Relaxed crystal structures

SiOS (R-3), relaxed in r2SCAN:
{"group": "R-3", "cell": {"a": 12.47, "c": 7.762}, "sites": [["Si", "18f", 0.2545, 0.0454, 0.9333], ["O", "18f", 0.1572, 0.9334, 0.0543], ["S", "18f", 0.2237, -0.0009, 0.667]]}

SiOS (R-3), relaxed in r2SCAN:
{"group": "R-3", "cell": {"a": 14.522, "c": 6.325}, "sites": [["Si", "18f", 0.2373, 0.1258, 0.069], ["O", "18f", 0.1766, 0.0163, 0.9343], ["S", "18f", 0.2744, 0.1017, 0.3816]]}

SiOS (Pm), relaxed in r2SCAN:
{"group": "Pm", "cell": {"a": 5.164, "b": 12.765, "c": 5.604, "beta": 97.45}, "sites": [["Si", "1a", 0, 0, 0], ["Si", "1a", 0.4539, 0, 0.6712], ["Si", "2c", 0.2627, 0.1774, 0.3289], ["Si", "2c", 0.2785, 0.3914, 0.3105], ["O", "1a", 0.1851, 0, 0.7894], ["O", "1a", 0.6991, 0, 0.8801], ["O", "2c", 0.0549, 0.1028, 0.1667], ["O", "2c", 0.4606, 0.103, 0.504], ["S", "2c", 0.0725, 0.2898, 0.5222], ["S", "2c", 0.4683, 0.2769, 0.117], ["S", "1b", 0.5245, 0.5, 0.522], ["S", "1b", 0.047, 0.5, 0.0853]]}

GeOS (R-3), relaxed in r2SCAN:
{"group": "R-3", "cell": {"a": 12.767, "c": 7.816}, "sites": [["Ge", "18f", 0.2562, 0.0501, 0.9248], ["O", "18f", 0.1649, 0.9474, 0.0824], ["S", "18f", 0.2031, 0.9859, 0.6587]]}

COS (R3m), relaxed in r2SCAN:
{"group": "R3m", "cell": {"a": 6.283, "c": 5.942}, "sites": [["C", "3a", 0, 0, 0], ["O", "3a", 0, 0, 0.8049], ["S", "3a", 0, 0, 0.2621]]}
